Relaxed surfaces of BiInS3 (Pm)

Miller indices refer to the conventional cell with roughly a = 6.4 Å, b = 4.0 Å, c = 10.0 Å, beta = 92.5°. A slab's termination, or an adsorbate's site, needn't be the most stable one. Unless it was free, the lattice is the bulk crystal's, which may come from another functional.

A (001) slab (4 Bi, 4 In and 12 S atoms), relaxed in r2SCAN+rVV10 with the first 8 atoms held:
20
Lattice="3.9646 0 0 0 6.4742 0 0 0 31.7301" pbc="T T F"
Bi 0 3.254 12.53
In 1.982 6.205 13.749
S 1.982 2.126 14.136
S 0 4.955 14.631
S 0 1.265 17.099
S 1.982 4.911 17.633
In 1.982 2.516 17.983
Bi 0 6.039 19.224
S 0 1.778 7.244
S 1.982 5.367 7.717
In 1.982 2.992 8.191
Bi 0 0.02 9.311
S 1.982 1.831 10.368
S 1.982 5.088 11.528
S 1.982 1.413 20.21
S 1.982 4.632 21.383
Bi 0 2.814 22.433
In 1.982 5.786 23.562
S 1.982 1.69 24.026
S 0 4.571 24.504
